Relaxed point defects in Ag2HgGeTe2Se2 (C2)

Each is one defect in a periodic cell, named by the atoms that it adds and removes. Nearby atoms may have rearranged, and its site needn't be the most stable one. Unless it was free, the lattice is the bulk crystal's, which may come from another functional.

One interstitial Be atom (Ag12BeGe6Hg6Se12Te12, charge +2), loosely relaxed in r2SCAN+rVV10:
49
Lattice="-4.1194 9.1623 -5.5226 4.1194 9.1623 5.5226 5.2597 0 -10.9606" pbc="T T T"
Ag 2.838 6.787 -12.593
Ag 2.816 12.454 -12.578
Te 0.8 10.58 -11.932
Hg 5.243 8.798 -10.955
Hg 5.186 14.196 -11.031
Be 5.236 18.097 -10.94
Te 2.939 7.576 -9.98
Te 2.788 13.482 -9.997
Ag 1.01 9.639 -9.37
Se -0.823 7.766 -9.108
Se 5.482 16.772 -9.129
Se 5.76 10.754 -8.987
Se 5.93 4.791 -8.911
Ge 3.917 5.881 -8.219
Ge 3.879 11.96 -8.137
Se 2.087 4.52 -7.551
Se 1.963 10.809 -7.304
Ag 0.158 6.298 -7.223
Ag 6.726 9.089 -7.244
Ag -0.072 12.466 -6.823
Te 4.942 13.753 -6.525
Te 4.84 7.34 -6.248
Te -2.087 10.367 -6.154
Hg 2.634 2.722 -5.486
Hg 2.628 8.863 -5.477
Hg 2.629 14.866 -5.487
Te 7.364 10.435 -4.764
Te 0.4 7.372 -4.687
Te 0.316 13.742 -4.46
Ag 5.277 12.521 -4.139
Ag 5.041 6.313 -3.677
Ag -1.585 8.979 -3.605
Se 3.297 10.81 -3.638
Se 3.138 4.513 -3.393
Ge 1.365 11.948 -2.841
Ge 1.443 18.146 -2.816
Ge 1.317 5.888 -2.739
Ge 7.887 8.998 -2.608
Se -0.689 4.804 -2.023
Se -0.523 10.734 -2.005
Se 6.034 7.793 -1.819
Ag 4.198 9.669 -1.533
Te 2.286 7.58 -0.967
Te 2.384 13.489 -0.957
Hg 0.084 3.23 -0.025
Te 4.456 10.618 1.005
Ag 2.432 6.719 1.614
Ag 2.425 12.491 1.625
Se 3.804 7.65 3.695

One interstitial Be atom (Ag12BeGe6Hg6Se12Te12), loosely relaxed in r2SCAN+rVV10:
49
Lattice="-4.1194 9.1623 -5.5226 4.1194 9.1623 5.5226 5.2597 0 -10.9606" pbc="T T T"
Se 1.636 7.756 -14.535
Ag 2.79 6.28 -12.77
Ag 2.754 12.507 -12.453
Te 0.759 10.564 -11.836
Hg 4.925 15.005 -11.07
Te 3.453 7.334 -10.217
Te 2.841 13.537 -9.946
Ag 1.504 9.285 -9.524
Se -0.252 7.269 -9.342
Be 1.548 6.249 -9.075
Se 5.961 4.51 -9.014
Se 5.903 10.837 -8.983
Ge 4.264 5.892 -8.168
Ge 3.89 11.887 -8.225
Ge 3.899 18.07 -8.112
Se 2.166 4.899 -7.446
Se 2.015 10.673 -7.41
Ag -0.08 12.331 -7.187
Ag -0.014 6.643 -6.843
Ag 6.717 9.788 -6.793
Te -1.9 10.277 -6.542
Te 4.89 13.556 -6.496
Te 4.886 7.623 -6.291
Hg 2.54 14.817 -5.637
Hg 2.535 8.794 -5.374
Hg 2.593 2.23 -5.022
Te 0.288 13.554 -4.69
Te 0.266 7.566 -4.344
Te 7.073 10.694 -4.29
Ag -1.735 9.624 -3.904
Ag 5.145 12.801 -3.893
Ag 5.129 6.493 -3.834
Se 3.177 4.615 -3.659
Se 3.243 10.896 -3.519
Ge 1.327 12.095 -2.773
Ge 1.297 5.748 -2.749
Ge 1.195 17.475 -2.739
Se -0.546 4.49 -1.968
Se -0.526 10.814 -1.948
Se 6.082 7.774 -1.805
Ag 4.074 9.601 -1.467
Te 2.417 7.311 -0.937
Te 2.09 13.822 -0.94
Hg 0.035 2.453 -0.051
Hg 0.546 9.142 -0.087
Te 4.303 10.318 1.145
Ag 2.641 12.576 1.386
Ag 2.564 6.375 1.66
Se 3.091 7.787 3.73

One interstitial Be atom (Ag12BeGe6Hg6Se12Te12, charge +1, atomic moments summing to 0.7 μB), loosely relaxed in r2SCAN+rVV10:
49
Lattice="-4.1194 9.1623 -5.5226 4.1194 9.1623 5.5226 5.2597 0 -10.9606" pbc="T T T"
Ag 2.85 6.811 -12.625
Ag 2.845 12.475 -12.587
Te 0.818 10.557 -11.945
Hg 5.119 14.332 -11.1
Hg 5.238 8.77 -10.958
Be 5.223 18.104 -10.949
Te 2.931 7.549 -9.99
Te 2.774 13.448 -9.999
Ag 1.026 9.635 -9.382
Se 5.482 16.773 -9.159
Se -0.761 7.701 -9.136
Se 5.759 10.736 -8.991
Se 5.93 4.816 -8.891
Ge 3.905 5.879 -8.193
Ge 3.884 11.951 -8.147
Ge 3.749 18.123 -8.116
Se 2.064 4.534 -7.511
Se 1.965 10.811 -7.307
Ag 0.116 6.295 -7.162
Ag 6.743 9.169 -7.187
Ag -0.077 12.483 -6.862
Te 4.977 13.723 -6.543
Te 4.836 7.386 -6.261
Te -2.102 10.381 -6.162
Hg 2.649 2.69 -5.491
Hg 2.612 8.862 -5.47
Hg 2.67 14.832 -5.469
Te 0.386 7.398 -4.651
Te 7.352 10.458 -4.73
Te 0.324 13.714 -4.473
Ag 5.27 12.558 -4.115
Ag 5.082 6.332 -3.724
Ag -1.618 9.053 -3.648
Se 3.293 10.825 -3.641
Se 3.155 4.537 -3.43
Ge 1.369 11.954 -2.819
Ge 1.473 18.079 -2.833
Ge 1.317 5.874 -2.742
Se -0.697 4.819 -2.01
Se -0.513 10.727 -1.989
Se 6.022 7.748 -1.792
Ag 4.189 9.659 -1.547
Te 2.292 7.569 -0.969
Te 2.342 13.487 -0.918
Hg 0.082 3.231 0.004
Te 4.48 10.598 0.987
Ag 2.474 6.674 1.59
Ag 2.44 12.466 1.658
Se 3.749 7.641 3.722
